Relaxed point defects in CaAl2Sb2O7 (R-3c)

Each is one defect in a periodic cell, named by the atoms that it adds and removes. Nearby atoms may have rearranged, and its site needn't be the most stable one. Unless it was free, the lattice is the bulk crystal's, which may come from another functional.

O in place of one Al atom (Al15Ca8O57Sb16, charge -2, atomic moments summing to 0.7 μB), loosely relaxed in r2SCAN:
96
Lattice="-10.6065 0 0 -5.3033 -9.1855 0 -5.3033 -3.0618 14.7774" pbc="T T T"
Ca -7.923 -4.625 0.05
Ca -5.373 -0.053 0.019
Ca -2.802 -4.507 0.056
O -11.575 -1.828 1.163
O -6.368 -7.407 1.322
O -8.586 -9.237 1.436
O -11.654 -7.575 1.434
O -14.309 -6.356 1.352
O -14.058 -9.235 1.48
O -9.006 -6.31 1.511
O -5.965 -4.551 1.476
Al -10.523 -3.26 1.544
O -8.737 -2.966 1.481
O -3.662 -2.879 1.504
O -6.283 -1.646 1.599
O -11.602 -4.724 1.717
Al -13.329 -7.701 1.956
Al -7.99 -7.673 1.988
Al -5.314 -3.021 2.104
Sb -5.333 -6.148 2.426
Sb -2.471 -1.588 2.394
Sb -10.709 -6.239 2.535
Sb -8.024 -1.542 2.56
O -10.508 -2.969 3.409
O -7.839 -7.711 3.718
O -13.288 -7.584 3.688
O -5.303 -3.109 3.829
Sb -15.885 -9.155 4.91
Sb -10.592 -9.239 4.949
Sb -13.289 -4.561 4.908
Sb -7.854 -4.639 4.926
Al -10.545 -3.068 5.131
Al -7.931 -7.687 5.44
Al -13.236 -7.63 5.412
Al -5.266 -3.075 5.554
O -11.515 -4.429 5.754
O -8.901 -3.234 5.816
O -11.245 -1.576 5.823
O -11.563 -7.844 5.949
O -14.224 -8.99 5.974
O -8.924 -9.047 5.98
O -13.899 -6.097 5.994
O -8.603 -6.143 5.972
O -6.292 -7.914 6.076
O -6.263 -4.44 6.086
O -3.574 -3.211 6.058
O -5.971 -1.533 6.055
Ca -10.597 -6.129 7.34
Ca -18.403 -10.672 7.417
Ca -7.961 -1.542 7.365
Ca -15.844 -6.189 7.464
O -9.558 -4.418 8.633
O -15.258 -10.748 8.665
O -9.463 -7.894 8.714
O -12.499 -6.109 8.745
O -12.238 -3.279 8.673
O -9.835 -10.761 8.751
O -12.209 -9.022 8.758
O -14.911 -4.45 8.806
O -6.934 -3.23 8.79
O -14.816 -7.778 8.865
O -7.171 -6.153 8.853
O -17.361 -9.041 9.226
Al -10.519 -9.203 9.262
Al -13.222 -4.614 9.317
Al -7.92 -4.613 9.3
Al -15.614 -9.218 9.505
Sb -10.575 -3.116 9.714
Sb -5.259 -3.065 9.838
Sb -13.123 -7.675 9.919
Sb -7.922 -7.617 9.982
O -14.512 -9.35 10.916
O -10.541 -9.189 10.987
O -8.124 -4.602 11.003
O -13.169 -4.453 11.038
Sb -18.581 -10.697 12.313
Sb -13.667 -10.632 12.333
Sb -10.735 -6.113 12.331
O -16.944 -8.459 12.363
Al -10.73 -9.211 12.701
Al -8.028 -4.567 12.728
Sb -15.962 -6.524 12.757
Al -13.407 -4.545 12.762
O -12.455 -9.303 13.142
O -15.086 -4.645 13.216
O -7.339 -3.015 13.217
O -9.71 -10.545 13.268
O -17.884 -9.13 13.334
O -7.148 -5.945 13.346
O -10.152 -7.675 13.386
O -12.411 -5.896 13.359
O -9.696 -4.79 13.355
O -12.712 -3.026 13.425
O -15.135 -10.729 13.466
O -15.468 -7.068 14.54
Ca -5.386 -3.075 14.625

O in place of one Sb atom (Al16Ca8O57Sb15, charge +1, atomic moments summing to 1.7 μB), loosely relaxed in r2SCAN:
96
Lattice="-10.6065 0 0 -5.3033 -9.1855 0 -5.3033 -3.0618 14.7774" pbc="T T T"
Ca -0.018 -0.016 0.019
O -11.646 -7.706 1.311
O -10.945 -4.787 1.332
O -13.962 -9.159 1.428
O -8.622 -9.216 1.419
O -6.452 -7.404 1.398
O -14.293 -6.289 1.402
O -9.056 -6.168 1.355
O -5.99 -4.573 1.408
O -3.612 -2.92 1.42
O -11.552 -1.906 1.386
O -6.257 -1.7 1.387
O -8.836 -2.886 1.485
Al -13.268 -7.604 2
Al -8.1 -7.643 2.021
O -10.347 -5.911 1.954
Al -5.288 -3.056 1.981
Al -10.471 -3.147 2.055
Sb -5.364 -6.123 2.442
Sb -2.595 -1.578 2.435
Sb -7.882 -1.466 2.463
O -13.309 -7.633 3.715
O -8.091 -7.564 3.72
O -10.621 -3.138 3.748
O -5.297 -3.02 3.702
Sb -10.623 -9.182 4.95
Sb -15.924 -9.192 4.956
Sb -13.257 -4.591 4.967
Sb -7.976 -4.588 4.961
Al -13.281 -7.639 5.435
Al -7.994 -7.631 5.44
Al -5.308 -3.057 5.431
Al -10.614 -3.078 5.473
O -14.267 -8.997 5.998
O -8.96 -9.015 5.979
O -11.599 -7.817 5.966
O -6.314 -7.827 5.961
O -13.956 -6.111 6.007
O -8.644 -6.099 6.034
O -11.612 -4.423 6.034
O -6.292 -4.419 5.977
O -8.94 -3.229 6.018
O -3.638 -3.226 5.99
O -11.297 -1.531 5.997
O -6 -1.52 5.986
Ca -13.275 -10.705 7.4
Ca -7.954 -10.713 7.395
Ca -10.611 -6.115 7.408
Ca -5.32 -6.128 7.389
O -15.227 -10.714 8.819
O -9.93 -10.717 8.773
O -17.574 -9.007 8.811
O -12.275 -8.994 8.783
O -14.933 -7.822 8.831
O -9.617 -7.827 8.791
O -12.579 -6.12 8.797
O -7.273 -6.123 8.793
O -14.939 -4.413 8.777
O -9.63 -4.417 8.817
O -12.277 -3.225 8.8
O -6.975 -3.225 8.79
Al -10.606 -9.185 9.344
Al -13.269 -4.586 9.341
Al -15.911 -9.186 9.393
Al -7.952 -4.589 9.354
Sb -13.251 -7.648 9.835
Sb -7.956 -7.647 9.83
Sb -10.617 -3.058 9.843
Sb -5.305 -3.055 9.814
O -15.921 -9.21 11.122
O -10.604 -9.205 11.07
O -13.289 -4.58 11.067
O -7.92 -4.598 11.08
Sb -18.562 -10.701 12.348
Sb -15.894 -6.138 12.334
Sb -10.594 -6.134 12.283
Sb -13.268 -10.74 12.354
Al -15.902 -9.19 12.85
Al -10.619 -9.203 12.792
Al -13.261 -4.578 12.787
Al -7.929 -4.618 12.802
O -12.252 -5.927 13.328
O -9.599 -4.812 13.344
O -9.631 -10.55 13.382
O -14.91 -10.545 13.418
O -17.58 -9.361 13.409
O -12.287 -9.358 13.356
O -15.197 -7.654 13.375
O -9.942 -7.663 13.351
O -6.961 -5.989 13.369
O -14.917 -4.779 13.386
O -12.571 -3.056 13.36
O -7.267 -3.083 13.388
Ca -8.029 -7.677 14.738
Ca -13.191 -7.556 14.718
Ca -10.564 -3.138 14.735

O in place of one Sb atom (Al16Ca8O57Sb15, charge -1), loosely relaxed in r2SCAN:
96
Lattice="-10.6065 0 0 -5.3033 -9.1855 0 -5.3033 -3.0618 14.7774" pbc="T T T"
Ca -10.604 -9.111 0.034
Ca -2.83 -4.612 0.037
Ca -10.543 -0.028 0.042
Ca -7.939 -4.558 0.052
O -5.853 -4.425 1.118
O -13.797 -9.037 1.349
O -11.706 -7.066 1.333
O -11.372 -4.691 1.296
O -8.623 -9.125 1.381
O -8.937 -2.821 1.417
O -3.619 -2.782 1.358
O -11.545 -1.818 1.402
O -6.271 -1.579 1.413
O -14.399 -6.159 1.526
O -6.094 -7.805 1.581
O -7.898 -5.992 1.784
Al -5.283 -2.971 1.899
Al -10.576 -3.196 1.997
Al -7.83 -7.69 2.078
Al -13.358 -7.448 2.052
O -11.146 -5.962 2.078
Sb -5.681 -5.99 2.344
Sb -2.6 -1.489 2.419
Sb -7.955 -1.412 2.424
O -5.362 -3.041 3.626
O -13.234 -7.708 3.743
O -10.642 -3.215 3.708
O -7.912 -8.026 3.783
Sb -15.917 -9.199 4.946
Sb -13.272 -4.64 4.904
Sb -7.988 -4.607 4.879
Sb -10.599 -9.177 4.972
Al -10.636 -3.115 5.423
Al -5.332 -3.079 5.352
Al -13.272 -7.682 5.461
Al -7.954 -7.73 5.472
O -8.651 -6.165 5.907
O -6.316 -4.431 5.94
O -3.662 -3.258 5.917
O -14.259 -9.041 6.021
O -6.284 -7.874 6.046
O -11.604 -7.846 6.03
O -13.972 -6.143 5.986
O -11.642 -4.45 6.012
O -8.971 -3.287 5.996
O -11.314 -1.567 5.955
O -6.01 -1.554 5.957
O -8.993 -9.018 6.117
Ca -10.596 -6.136 7.366
Ca -5.325 -6.118 7.358
Ca -13.269 -1.582 7.361
Ca -7.966 -1.58 7.358
O -15.233 -10.73 8.791
O -9.93 -10.744 8.766
O -17.593 -9.043 8.818
O -12.297 -9.036 8.764
O -14.945 -7.827 8.817
O -9.643 -7.832 8.826
O -12.574 -6.148 8.779
O -7.296 -6.147 8.79
O -14.926 -4.43 8.769
O -9.628 -4.431 8.809
O -12.27 -3.253 8.784
O -6.972 -3.258 8.812
Al -10.626 -9.217 9.323
Al -13.259 -4.615 9.33
Al -15.916 -9.201 9.368
Al -7.96 -4.613 9.374
Sb -13.256 -7.676 9.822
Sb -7.965 -7.674 9.846
Sb -10.614 -3.069 9.835
Sb -5.292 -3.078 9.829
O -10.664 -9.274 11.046
O -15.892 -9.231 11.098
O -13.267 -4.596 11.055
O -7.957 -4.625 11.1
Sb -18.578 -10.69 12.307
Sb -15.94 -6.108 12.345
Sb -10.621 -6.06 12.285
Sb -13.276 -10.694 12.38
Al -15.924 -9.158 12.828
Al -10.616 -9.177 12.768
Al -13.259 -4.571 12.782
Al -7.96 -4.582 12.832
O -9.9 -7.629 13.221
O -17.609 -9.324 13.331
O -12.268 -5.918 13.343
O -14.924 -4.747 13.344
O -12.559 -3.034 13.326
O -9.616 -10.507 13.372
O -12.262 -9.344 13.38
O -15.227 -7.627 13.362
O -6.987 -5.943 13.401
O -9.646 -4.719 13.36
O -7.264 -3.05 13.376
O -14.919 -10.474 13.464

O in place of one Sb atom (Al16Ca8O57Sb15, charge -3), loosely relaxed in r2SCAN:
96
Lattice="-10.6065 0 0 -5.3033 -9.1855 0 -5.3033 -3.0618 14.7774" pbc="T T T"
Ca -7.959 -4.564 0.139
Ca -2.834 -4.626 0.096
Ca -10.629 -9.028 0.255
O -10.3 -5.566 0.428
O -11.185 -4.438 0.862
O -5.627 -4.537 1.066
O -6.221 -1.78 1.208
O -14.185 -9.222 1.425
O -8.534 -9.091 1.424
O -11.511 -1.752 1.362
O -14.22 -6.31 1.502
O -8.794 -2.847 1.51
O -3.513 -2.806 1.461
O -6.052 -7.818 1.638
O -7.717 -5.926 1.934
Al -10.482 -3.128 1.875
Al -5.209 -3.04 1.871
O -11.841 -8.408 2.066
Al -7.773 -7.64 2.141
Al -13.442 -7.736 2.158
Sb -5.507 -6.037 2.363
Sb -2.5 -1.456 2.45
Sb -7.737 -1.311 2.383
O -10.765 -3.247 3.594
O -5.374 -3.064 3.608
O -7.956 -7.975 3.84
O -13.867 -7.69 3.871
Sb -15.908 -9.176 4.949
Sb -10.59 -9.213 4.902
Sb -13.333 -4.673 4.946
Sb -7.996 -4.636 4.851
Al -10.672 -3.113 5.308
Al -5.369 -3.074 5.34
Al -13.376 -7.685 5.514
Al -7.986 -7.725 5.528
O -11.647 -7.818 5.846
O -6.331 -4.444 5.937
O -9.003 -3.265 5.895
O -3.693 -3.239 5.923
O -11.321 -1.59 5.941
O -6.067 -1.552 5.936
O -8.674 -6.149 5.96
O -11.655 -4.442 5.969
O -6.311 -7.878 6.085
O -14.33 -9.028 6.164
O -9.038 -9.008 6.158
O -13.942 -6.124 6.158
Ca -10.66 -6.134 7.323
Ca -5.344 -6.168 7.43
Ca -13.228 -1.56 7.368
Ca -8.053 -1.59 7.362
O -9.929 -10.747 8.725
O -12.302 -9.016 8.701
O -9.654 -4.395 8.717
O -9.652 -7.82 8.793
O -12.599 -6.161 8.821
O -7.316 -6.134 8.805
O -14.953 -4.434 8.781
O -12.298 -3.267 8.785
O -6.981 -3.251 8.76
O -15.265 -10.705 8.984
O -17.591 -9.031 8.973
O -14.989 -7.848 9.077
Al -10.631 -9.217 9.263
Al -8 -4.584 9.318
Al -13.29 -4.621 9.353
Al -15.96 -9.218 9.696
Sb -5.319 -3.056 9.812
Sb -13.202 -7.708 9.897
Sb -8.02 -7.633 9.892
Sb -10.649 -3.133 9.877
O -10.697 -9.269 10.983
O -8.09 -4.528 11.033
O -13.277 -4.571 11.072
O -16.044 -9.315 11.423
Sb -15.888 -5.975 12.193
Sb -10.619 -6.058 12.307
Sb -18.44 -10.607 12.373
Sb -13.352 -10.647 12.406
Al -10.602 -9.2 12.715
Al -7.973 -4.571 12.769
Al -13.236 -4.53 12.814
O -15 -7.456 13.038
O -9.869 -7.657 13.159
O -6.959 -5.935 13.229
O -9.594 -10.522 13.294
Al -15.879 -9 13.307
O -12.275 -5.919 13.328
O -14.925 -4.654 13.298
O -7.27 -3.042 13.293
O -12.231 -9.355 13.369
O -9.609 -4.773 13.392
O -12.501 -3.012 13.353
O -14.851 -10.453 13.622
O -17.628 -9.317 13.582
Ca -5.311 -3.064 14.763

O in place of one Sb atom (Al16Ca8O57Sb15, charge -2, atomic moments summing to 0.9 μB), loosely relaxed in r2SCAN:
96
Lattice="-10.6065 0 0 -5.3033 -9.1855 0 -5.3033 -3.0618 14.7774" pbc="T T T"
Ca -2.803 -4.63 0.036
Ca -10.62 -0.038 0.026
Ca -10.611 -9.087 0.167
Ca -7.946 -4.558 0.22
O -10.351 -5.315 0.777
O -5.697 -4.563 1.081
O -6.218 -1.794 1.154
O -11.25 -4.423 1.282
O -8.56 -9.102 1.413
O -3.526 -2.813 1.358
O -14.22 -9.18 1.496
O -6.081 -7.727 1.523
O -14.199 -6.258 1.471
O -11.529 -1.695 1.477
O -8.791 -2.789 1.555
Al -5.212 -3.054 1.82
O -11.825 -8.383 1.917
O -7.893 -5.948 1.981
Al -13.407 -7.686 2.127
Al -7.777 -7.658 2.13
Al -10.434 -2.948 2.077
Sb -5.454 -6.05 2.357
Sb -7.665 -1.24 2.363
Sb -2.605 -1.468 2.466
O -5.317 -3.051 3.559
O -7.796 -8.09 3.822
O -13.72 -7.603 3.847
O -10.696 -3.146 3.757
Sb -8.017 -4.576 4.831
Sb -10.582 -9.17 4.917
Sb -15.91 -9.186 4.972
Sb -13.281 -4.671 4.957
Al -5.338 -3.07 5.288
Al -13.354 -7.672 5.516
Al -7.936 -7.72 5.49
Al -10.659 -3.079 5.473
O -11.636 -7.819 5.912
O -8.665 -6.15 5.862
O -6.324 -4.422 5.882
O -3.68 -3.249 5.907
O -6.008 -1.547 5.914
O -11.646 -4.433 6.047
O -8.985 -3.276 6.007
O -11.34 -1.544 6.022
O -14.287 -9.043 6.126
O -9.017 -8.972 6.141
O -6.27 -7.843 6.081
O -13.933 -6.113 6.148
Ca -10.617 -6.151 7.341
Ca -7.962 -1.585 7.343
Ca -5.35 -6.089 7.369
Ca -2.695 -1.571 7.357
O -12.308 -9.009 8.741
O -15.233 -10.729 8.812
O -9.961 -10.734 8.773
O -17.615 -9.042 8.81
O -9.665 -7.826 8.836
O -12.577 -6.138 8.825
O -7.326 -6.147 8.767
O -14.94 -4.416 8.785
O -9.652 -4.43 8.781
O -6.982 -3.269 8.789
O -12.295 -3.238 8.803
O -14.984 -7.812 8.878
Al -10.651 -9.206 9.334
Al -15.944 -9.211 9.388
Al -13.276 -4.604 9.359
Al -7.988 -4.612 9.35
Sb -13.269 -7.679 9.844
Sb -7.978 -7.672 9.841
Sb -10.624 -3.075 9.841
Sb -5.322 -3.071 9.838
O -15.995 -9.295 11.117
O -10.715 -9.266 11.054
O -13.302 -4.571 11.082
O -7.986 -4.621 11.071
Sb -15.942 -6.077 12.285
Sb -10.63 -6.094 12.28
Sb -18.55 -10.716 12.371
Sb -13.288 -10.681 12.392
Al -10.624 -9.194 12.784
Al -13.265 -4.606 12.818
Al -7.988 -4.6 12.808
Al -15.926 -9.161 12.853
O -9.868 -7.656 13.201
O -15.187 -7.609 13.222
O -12.298 -5.997 13.301
O -9.656 -4.762 13.347
O -7.291 -3.069 13.346
O -9.629 -10.533 13.36
O -17.581 -9.371 13.445
O -12.259 -9.369 13.418
O -6.988 -5.956 13.352
O -14.94 -4.769 13.354
O -12.581 -3.074 13.385
O -14.911 -10.464 13.487

Ca in place of one O atom (Al16Ca9O55Sb16, charge +2), loosely relaxed in r2SCAN:
96
Lattice="-10.6065 0 0 -5.3033 -9.1855 0 -5.3033 -3.0618 14.7774" pbc="T T T"
O -6.09 -4.427 1.248
O -3.664 -2.786 1.286
O -6.333 -1.603 1.281
O -14.106 -9.145 1.395
O -8.651 -9.059 1.399
O -14.341 -6.241 1.41
O -9.003 -2.815 1.411
O -11.685 -7.408 1.528
O -11.355 -4.486 1.549
O -11.576 -1.49 1.509
O -8.973 -6.186 1.605
Al -5.336 -2.96 1.842
Al -13.375 -7.595 1.982
Al -7.947 -7.545 1.988
Al -10.648 -2.952 2.051
Sb -5.512 -5.959 2.312
Sb -7.921 -1.504 2.403
Sb -2.794 -1.469 2.436
Sb -10.699 -6.047 2.562
Ca -15.961 -8.952 2.769
O -5.343 -2.888 3.575
O -13.689 -7.873 3.7
O -7.476 -7.948 3.65
O -10.645 -2.7 3.773
Sb -7.922 -4.55 4.848
Sb -10.591 -9.19 4.87
Sb -13.275 -4.626 4.874
Al -5.287 -3.029 5.312
Al -13.31 -7.679 5.425
Al -7.855 -7.708 5.384
Al -10.606 -3.081 5.488
Sb -15.866 -9.274 5.563
O -8.623 -6.167 5.722
O -11.59 -7.773 5.795
O -8.92 -9.017 5.892
O -13.971 -6.125 5.932
O -11.57 -4.499 5.857
O -6.264 -4.389 5.883
O -3.62 -3.228 5.87
O -5.948 -1.507 5.943
O -8.915 -3.275 5.96
O -14.122 -8.978 6.334
O -6.337 -7.831 6.291
O -11.25 -1.684 6.388
Ca -10.558 -6.166 7.336
Ca -5.288 -6.034 7.444
Ca -7.83 -1.619 7.496
Ca -2.759 -1.567 7.469
O -7.286 -6.167 8.748
O -12.561 -6.15 8.676
O -12.211 -3.237 8.716
O -17.564 -9.099 8.837
O -12.267 -9.014 8.793
O -9.609 -7.884 8.78
O -14.867 -4.382 8.769
O -9.59 -4.427 8.754
O -6.907 -3.312 8.837
O -15.114 -10.703 8.875
O -9.954 -10.737 8.872
O -14.97 -7.792 8.863
Al -13.183 -4.601 9.259
Al -15.888 -9.205 9.416
Al -10.624 -9.192 9.41
Al -7.943 -4.646 9.359
Sb -7.938 -7.696 9.809
Sb -13.242 -7.626 9.797
Sb -10.575 -3.079 9.809
Sb -5.26 -3.114 9.89
O -13.117 -4.61 10.978
O -15.939 -9.212 11.142
O -10.673 -9.165 11.134
O -7.928 -4.684 11.082
Sb -18.577 -10.727 12.316
Sb -15.99 -6.232 12.25
Sb -10.568 -6.157 12.289
Sb -13.264 -10.665 12.357
Al -13.205 -4.653 12.684
Al -7.978 -4.592 12.797
Al -15.944 -9.221 12.855
Al -10.617 -9.176 12.857
O -14.886 -4.883 13.175
O -12.256 -6.002 13.302
O -9.652 -4.745 13.338
O -7.28 -3.054 13.336
O -9.644 -10.571 13.36
O -14.905 -10.519 13.445
O -17.601 -9.43 13.435
O -15.316 -7.67 13.411
O -9.883 -7.657 13.384
O -6.939 -5.891 13.424
O -12.65 -3.103 13.352
O -12.268 -9.381 13.483
Ca -15.83 -3.267 14.368
Ca -15.946 -12.198 14.699
Ca -13.349 -7.577 14.709
Ca -7.956 -7.648 14.756

Ca in place of one O atom (Al16Ca9O55Sb16, charge +4), loosely relaxed in r2SCAN:
96
Lattice="-10.6065 0 0 -5.3033 -9.1855 0 -5.3033 -3.0618 14.7774" pbc="T T T"
Ca -2.789 -4.487 0.05
Ca -7.831 -4.428 0.09
Ca -10.626 -0.075 0.08
O -11.494 -7.279 1.139
O -9.167 -6.327 1.223
O -14.278 -6.31 1.279
O -3.722 -2.778 1.328
O -6.4 -1.829 1.338
O -8.708 -9.146 1.426
O -6.348 -7.492 1.387
O -13.935 -9.14 1.546
O -5.981 -4.646 1.485
O -9.005 -2.879 1.539
O -11.657 -1.737 1.452
O -11.344 -4.63 1.703
Al -13.173 -7.58 1.761
Al -8.035 -7.59 1.92
Al -5.331 -3.084 1.973
Al -10.656 -3.023 2.144
Sb -5.282 -6.217 2.422
Sb -7.945 -1.543 2.524
Sb -2.727 -1.496 2.46
Sb -10.717 -6.208 2.738
O -12.705 -7.242 3.433
O -7.944 -7.489 3.668
O -5.251 -2.95 3.67
O -10.621 -2.672 3.864
Sb -15.99 -9.218 4.599
Sb -10.574 -9.218 4.927
Sb -8.067 -4.625 4.939
Sb -13.201 -4.488 4.873
Al -13.151 -7.563 5.145
O -14.192 -8.975 5.314
Al -7.915 -7.664 5.418
Al -5.322 -3.083 5.367
Al -10.558 -2.945 5.587
O -13.896 -6.096 5.756
O -8.895 -9.043 5.926
O -11.587 -7.847 5.926
O -6.342 -4.426 5.855
O -6.221 -7.992 6.013
O -8.63 -6.162 6.022
O -11.565 -4.34 5.976
O -3.702 -3.348 6.015
O -5.86 -1.546 6.045
O -8.909 -3.256 6.08
O -11.059 -1.3 6.164
Ca -5.229 -5.9 7.237
Ca -10.644 -6.165 7.425
Ca -7.748 -1.662 7.395
Ca -3.064 -1.657 7.45
Al -16.11 -9.269 7.596
O -14.997 -7.931 8.052
O -15.194 -10.58 8.526
O -17.641 -9.18 8.478
O -7.294 -6.189 8.638
O -12.3 -9.016 8.716
O -12.279 -3.268 8.691
O -12.723 -6.19 8.843
O -9.632 -7.877 8.94
O -14.943 -4.4 8.884
O -9.645 -4.397 8.897
O -6.972 -3.298 8.866
O -10.028 -10.729 9.019
Al -7.951 -4.688 9.354
Al -13.258 -4.587 9.405
Al -10.713 -9.173 9.509
Sb -13.626 -7.817 9.457
Sb -7.802 -7.784 9.631
Sb -10.617 -2.861 9.629
Sb -5.363 -3.134 9.999
O -7.713 -4.871 11.059
O -13.19 -4.378 11.118
O -10.931 -9.202 11.217
Ca -15.905 -9.277 11.695
Sb -10.597 -6.232 12.175
Sb -13.265 -10.711 12.527
Sb -18.501 -10.728 12.557
Sb -15.879 -6.314 12.612
Al -7.898 -4.681 12.755
Al -13.226 -4.608 12.82
Al -10.654 -9.217 12.919
O -9.602 -4.843 13.173
O -9.917 -7.675 13.347
O -12.235 -6 13.258
O -9.621 -10.573 13.427
O -7.278 -3.13 13.374
O -15.044 -10.625 13.482
O -17.414 -9.328 13.528
O -6.936 -5.964 13.53
O -14.868 -4.89 13.452
O -12.288 -9.423 13.605
O -12.611 -3.105 13.56
O -15.224 -7.892 13.69
Al -15.813 -9.401 14.593
Ca -10.529 -3.44 14.733

Ca in place of one O atom (Al16Ca9O55Sb16, charge -2), loosely relaxed in r2SCAN:
96
Lattice="-10.6065 0 0 -5.3033 -9.1855 0 -5.3033 -3.0618 14.7774" pbc="T T T"
Ca -7.933 -4.697 0.062
Ca -2.84 -4.572 0.225
Ca -5.336 -0.032 0.151
O -11.275 -1.693 0.922
O -5.988 -4.725 1.243
O -6.394 -1.785 1.334
O -11.415 -4.579 1.439
O -8.87 -3.04 1.426
O -11.779 -7.593 1.516
O -9.197 -6.295 1.542
O -14.191 -9.242 1.639
O -8.754 -9.086 1.568
O -14.205 -6.198 1.552
O -3.796 -2.871 1.595
Al -10.629 -3.038 1.774
Al -5.474 -3.215 1.92
Al -13.488 -7.654 2.159
Al -8.11 -7.529 2.15
Sb -10.897 -6.146 2.52
Sb -7.968 -1.655 2.527
Ca -16.542 -9.535 2.585
Sb -5.726 -6.371 2.58
Sb -3.315 -1.433 2.948
O -10.593 -2.581 3.506
O -5.817 -3.206 3.638
O -7.727 -8.128 3.795
O -13.217 -7.754 3.891
Sb -7.842 -4.58 4.667
Sb -13.336 -4.536 4.787
Sb -10.555 -8.995 4.9
Al -10.561 -2.908 5.239
Sb -15.735 -9.01 5.28
Al -5.414 -2.953 5.309
Al -7.883 -7.674 5.486
Al -13.15 -7.535 5.606
O -11.608 -4.269 5.716
O -8.602 -6.109 5.785
O -3.713 -3.136 5.804
O -8.938 -3.171 5.852
O -6.02 -1.386 5.858
O -13.912 -5.979 6.008
O -6.358 -4.297 5.996
O -8.928 -8.969 6.08
O -11.21 -1.461 6.087
O -11.508 -7.674 6.164
O -6.272 -7.742 6.23
O -14.135 -8.823 6.355
Ca -10.475 -5.93 7.234
Ca -7.905 -1.621 7.327
Ca -2.629 -1.515 7.309
Ca -5.306 -5.927 7.369
O -9.882 -10.658 8.737
O -12.519 -6.093 8.675
O -12.172 -3.199 8.681
O -15.149 -10.629 8.813
O -17.553 -9.002 8.843
O -12.274 -9.011 8.771
O -9.601 -7.74 8.783
O -7.246 -6.071 8.805
O -14.832 -4.324 8.776
O -9.528 -4.314 8.784
O -14.945 -7.704 8.899
O -6.874 -3.202 8.863
Al -10.587 -9.123 9.28
Al -13.147 -4.554 9.253
Al -15.872 -9.124 9.402
Al -7.892 -4.541 9.408
Sb -13.186 -7.589 9.775
Sb -7.942 -7.614 9.827
Sb -10.56 -2.983 9.805
Sb -5.189 -2.975 9.843
O -10.588 -9.184 11.013
O -13.022 -4.551 10.97
O -15.878 -9.233 11.134
O -7.933 -4.571 11.128
Sb -15.945 -6.328 12.242
Sb -18.49 -10.757 12.325
Sb -13.221 -10.789 12.343
Sb -10.51 -6.124 12.298
Al -10.581 -9.186 12.743
Al -13.179 -4.689 12.676
Al -15.87 -9.278 12.868
Al -7.892 -4.639 12.868
O -14.871 -4.91 13.082
O -9.588 -10.543 13.269
O -12.229 -9.419 13.346
O -9.865 -7.678 13.295
O -6.967 -6.076 13.289
O -12.22 -6.036 13.266
O -14.873 -10.631 13.413
O -17.528 -9.464 13.423
O -15.193 -7.737 13.388
O -9.571 -4.795 13.42
O -12.688 -3.15 13.413
O -7.168 -3.103 13.369
Ca -15.611 -3.251 14.431

Ca in place of one O atom (Al16Ca9O55Sb16, charge +3, atomic moments summing to 0.5 μB), loosely relaxed in r2SCAN:
96
Lattice="-10.6065 0 0 -5.3033 -9.1855 0 -5.3033 -3.0618 14.7774" pbc="T T T"
Ca -5.21 -0.236 0.044
Al -10.591 -6.078 0.052
Ca -7.798 -4.466 0.095
Ca -2.796 -4.457 0.054
Ca -0.05 -0.04 0.083
O -11.488 -7.366 1.2
O -11.255 -4.728 1.225
O -14.24 -6.31 1.315
O -9.116 -6.306 1.339
O -6.32 -7.454 1.384
O -3.692 -2.771 1.395
O -11.62 -1.796 1.394
O -6.386 -1.777 1.371
O -13.973 -9.157 1.497
O -8.628 -9.15 1.482
O -5.926 -4.615 1.463
O -8.975 -2.921 1.457
Al -13.172 -7.618 1.776
Al -7.997 -7.574 1.975
Al -10.656 -3.203 1.957
Al -5.322 -3.045 1.992
Sb -5.257 -6.185 2.429
Sb -8.002 -1.561 2.48
Sb -2.626 -1.513 2.479
Sb -10.694 -6.479 2.929
O -12.759 -7.452 3.489
O -7.726 -7.506 3.712
O -5.321 -2.972 3.693
O -10.706 -2.938 3.703
Sb -15.926 -9.19 4.596
Sb -13.195 -4.571 4.84
Sb -10.549 -9.263 4.893
Sb -8.043 -4.663 4.886
Al -13.134 -7.65 5.221
Al -7.879 -7.684 5.441
Al -5.324 -3.118 5.386
Al -10.589 -3.004 5.44
O -14.193 -9.034 5.511
O -13.87 -6.163 5.784
O -8.861 -9.074 5.882
O -11.537 -7.886 5.935
O -6.359 -4.449 5.882
O -6.176 -8.027 6.034
O -8.633 -6.184 6.002
O -11.592 -4.357 5.978
O -3.703 -3.43 6
O -8.928 -3.258 5.952
O -11.101 -1.352 6.031
O -5.801 -1.576 6.095
Ca -5.188 -5.871 7.269
Ca -7.773 -1.667 7.315
Ca -10.658 -6.146 7.403
Ca -3.09 -1.703 7.409
Al -16.116 -9.264 7.529
O -15.056 -7.917 8.126
O -15.215 -10.612 8.385
O -17.67 -9.193 8.393
O -7.294 -6.177 8.645
O -12.328 -9.013 8.688
O -12.303 -3.267 8.704
O -9.658 -4.382 8.84
O -6.987 -3.286 8.84
O -9.635 -7.868 8.901
O -12.76 -6.186 8.875
O -14.953 -4.374 8.921
O -10.028 -10.713 9.018
Al -7.975 -4.674 9.339
Al -13.269 -4.575 9.448
Al -10.731 -9.153 9.473
Sb -13.642 -7.831 9.488
Sb -7.798 -7.811 9.583
Sb -10.613 -2.827 9.572
Sb -5.4 -3.099 10.001
O -7.803 -4.79 11.054
O -10.949 -9.153 11.179
O -13.188 -4.353 11.156
Ca -15.912 -9.205 11.86
Sb -10.621 -6.166 12.206
Sb -18.476 -10.669 12.609
Sb -13.348 -10.655 12.62
Sb -15.867 -6.223 12.605
Al -7.94 -4.635 12.759
Al -10.658 -9.185 12.876
Al -13.226 -4.557 12.865
O -9.633 -4.791 13.23
O -9.928 -7.643 13.322
O -12.26 -5.969 13.291
O -9.634 -10.541 13.403
O -7.325 -3.091 13.404
O -6.958 -5.924 13.485
O -14.886 -4.791 13.463
O -15.064 -10.479 13.642
O -12.265 -9.39 13.606
O -17.459 -9.256 13.614
O -15.178 -7.812 13.617
O -12.595 -3.059 13.593
